Relaxed structures: Fm-3m ZrC(100) on P42/mnm RuO2(100)

6 cells of ZrC(100) on 5 of RuO2(100), with [01-3] along [012]; the film is strained by +4.5% and +0.1% in the plane and −0.8% along its normal. The learned potential PET-MAD placed the film on the substrate, for up to three pairs of terminations. DFT then relaxed up to 6 Å on each side of the interface, with the rest of the substrate held and the rest of the film rigid, and the same atoms of each slab alone.

The interface (30 C, 60 O, 30 Ru and 30 Zr atoms), relaxed in r2SCAN+rVV10:
150
Lattice="-6.2205 4.4686 0 -3.1103 -8.9371 0 0 0 38.4" pbc="T T F"
O -3.111 -7.348 7.343
O -6.221 -2.88 7.343
O -3.111 -2.88 7.343
O -6.221 1.589 7.343
O -3.111 1.589 7.343
Ru -4.666 -6.78 8.271
Ru -7.776 -2.312 8.271
Ru -4.666 -2.312 8.271
Ru -1.556 -2.312 8.271
Ru -4.666 2.157 8.271
O -6.219 -5.805 9.117
O -3.109 -5.805 9.117
O -6.219 -1.336 9.117
O -3.109 -1.336 9.117
O -6.219 3.132 9.117
O -7.775 -3.597 9.644
O -4.665 -3.597 9.644
O -1.555 -3.597 9.644
O -4.665 0.871 9.644
O -1.555 0.871 9.644
Ru -3.11 -8.931 10.512
Ru -6.22 -4.462 10.512
Ru -3.11 -4.462 10.512
Ru -6.22 0.006 10.512
Ru -3.11 0.006 10.512
O -7.775 -5.333 11.381
O -4.665 -5.333 11.381
O -7.775 -0.864 11.381
O -4.665 -0.864 11.381
O -1.555 -0.864 11.381
O -3.11 -7.568 11.892
O -6.22 -3.099 11.892
O -3.11 -3.099 11.892
O -6.22 1.369 11.892
O -3.11 1.369 11.892
Ru -4.665 -6.703 12.755
Ru -7.776 -2.234 12.755
Ru -4.665 -2.234 12.755
Ru -1.555 -2.234 12.755
Ru -4.665 2.234 12.755
O -6.221 -5.834 13.625
O -3.11 -5.833 13.625
O -6.221 -1.365 13.625
O -3.11 -1.365 13.625
O -6.22 3.104 13.625
O -7.776 -3.599 14.12
O -4.665 -3.599 14.12
O -1.555 -3.599 14.12
O -4.665 0.869 14.12
O -1.555 0.869 14.12
Ru -6.215 -4.496 14.992
Ru -3.114 -4.476 14.995
Ru -6.227 0.007 14.989
Ru -3.119 0.009 14.974
Ru -6.211 4.461 14.973
O -7.789 -0.898 15.831
O -4.675 -0.87 15.824
O -1.554 -0.838 15.801
O -7.762 -5.371 15.859
O -4.661 -5.387 15.851
O -3.125 -7.649 16.394
O -6.185 -3.143 16.362
O -3.071 -3.071 16.351
O -3.139 1.311 16.427
O -6.228 1.398 16.37
Ru -7.754 -2.281 17.186
Ru -4.637 -2.207 17.208
Ru -1.531 -2.099 17.189
Ru -4.687 -6.745 17.27
Ru -4.686 2.242 17.291
O -6.247 -1.282 17.901
O -3.139 -5.89 17.98
O -3.099 -1.225 17.992
O -6.215 3.257 18.035
O -6.186 -5.793 18.052
O -7.678 -3.576 18.632
O -4.506 -3.542 18.623
O -1.53 -3.336 18.675
O -4.839 0.964 18.76
O -1.571 1.002 18.861
Ru -2.832 -4.507 19.278
Ru -6.1 -4.411 19.41
Ru -6.468 -0.152 19.532
Ru -3.281 0.014 19.454
Ru -9.24 -4.461 19.607
O -7.88 -1.477 19.919
O -4.833 -1.194 19.888
O -7.618 -5.58 20.041
O -1.533 -0.97 20.277
O -4.4 -5.454 20.47
C -4.235 -6.059 21.749
Zr -7.944 -2.387 21.748
C -7.107 0.044 21.739
Zr -6.676 2.199 21.665
Zr -6.588 -5.431 21.816
C -8.916 -4.429 21.772
C -5.823 -3.208 21.791
Zr -1.871 0.561 21.8
C -4.022 1.241 21.818
Zr -3.558 -3.802 21.852
Zr -4.903 -0.808 21.865
C -2.757 -1.745 22.032
Zr -4.172 -6.069 24.074
C -6.575 -5.351 24.129
Zr -8.874 -4.597 24.078
C -3.433 -3.866 24.108
Zr -5.79 -3.11 24.12
C -8.064 -2.334 24.078
Zr -7.272 -0.108 24.054
C -1.857 0.633 24.112
Zr -4.19 1.374 24.108
C -6.542 2.144 24.058
Zr -2.634 -1.614 24.162
C -5.008 -0.872 24.173
C -4.202 -6.076 26.431
Zr -6.534 -5.331 26.431
C -8.867 -4.586 26.431
Zr -3.424 -3.842 26.431
C -5.757 -3.097 26.431
Zr -8.09 -2.352 26.431
C -2.647 -1.607 26.431
Zr -4.979 -0.863 26.431
C -7.312 -0.118 26.431
Zr -1.869 0.627 26.431
C -4.202 1.372 26.431
Zr -6.534 2.116 26.431
Zr -4.203 -6.075 28.735
Zr -8.868 -4.586 28.735
Zr -5.758 -3.096 28.735
Zr -2.648 -1.607 28.735
Zr -7.313 -0.117 28.735
Zr -4.203 1.373 28.735
C -6.538 -5.332 28.769
C -3.427 -3.843 28.769
C -8.093 -2.353 28.769
C -4.982 -0.864 28.769
C -1.872 0.626 28.769
C -6.538 2.115 28.769
Zr -6.538 -5.332 31
Zr -3.428 -3.842 31
Zr -8.093 -2.352 31
Zr -4.983 -0.863 31
Zr -1.873 0.627 31
Zr -6.538 2.116 31
C -4.201 -6.079 31.068
C -8.866 -4.589 31.068
C -5.756 -3.1 31.068
C -2.646 -1.61 31.068
C -7.311 -0.121 31.068
C -4.201 1.369 31.068

The strained slab of Fm-3m ZrC(100) alone (30 C and 30 Zr atoms), relaxed in r2SCAN+rVV10:
60
Lattice="-6.2205 4.4686 0 -3.1103 -8.9371 0 0 0 22.4" pbc="T T F"
C -4.163 -6.135 6.591
Zr -6.498 -5.389 6.63
C -8.829 -4.645 6.591
Zr -3.388 -3.899 6.63
C -5.718 -3.156 6.591
Zr -8.053 -2.41 6.63
C -2.608 -1.666 6.591
Zr -4.943 -0.92 6.63
C -7.273 -0.177 6.591
Zr -1.833 0.569 6.63
C -4.163 1.313 6.591
Zr -6.498 2.059 6.63
Zr -4.165 -6.134 8.877
C -6.497 -5.389 8.855
Zr -8.831 -4.644 8.877
C -3.387 -3.9 8.855
Zr -5.72 -3.155 8.877
C -8.053 -2.41 8.855
Zr -2.61 -1.665 8.877
C -4.942 -0.921 8.855
Zr -7.275 -0.176 8.877
C -1.832 0.569 8.855
Zr -4.165 1.314 8.877
C -6.497 2.058 8.855
C -4.165 -6.134 11.201
Zr -6.498 -5.389 11.201
C -8.83 -4.644 11.201
Zr -3.388 -3.899 11.201
C -5.72 -3.155 11.201
Zr -8.053 -2.41 11.201
C -2.61 -1.665 11.201
Zr -4.943 -0.92 11.201
C -7.275 -0.176 11.201
Zr -1.832 0.569 11.201
C -4.165 1.314 11.201
Zr -6.498 2.059 11.201
Zr -4.166 -6.133 13.504
C -6.501 -5.39 13.539
Zr -8.831 -4.643 13.504
C -3.391 -3.9 13.539
Zr -5.721 -3.154 13.504
C -8.056 -2.411 13.539
Zr -2.611 -1.664 13.504
C -4.946 -0.921 13.539
Zr -7.276 -0.175 13.504
C -1.836 0.568 13.539
Zr -4.166 1.315 13.504
C -6.501 2.058 13.539
C -4.164 -6.137 15.838
Zr -6.502 -5.389 15.77
C -8.829 -4.647 15.838
Zr -3.391 -3.9 15.77
C -5.719 -3.158 15.838
Zr -8.057 -2.41 15.77
C -2.609 -1.668 15.838
Zr -4.947 -0.921 15.77
C -7.274 -0.178 15.838
Zr -1.836 0.569 15.77
C -4.164 1.311 15.838
Zr -6.502 2.058 15.77
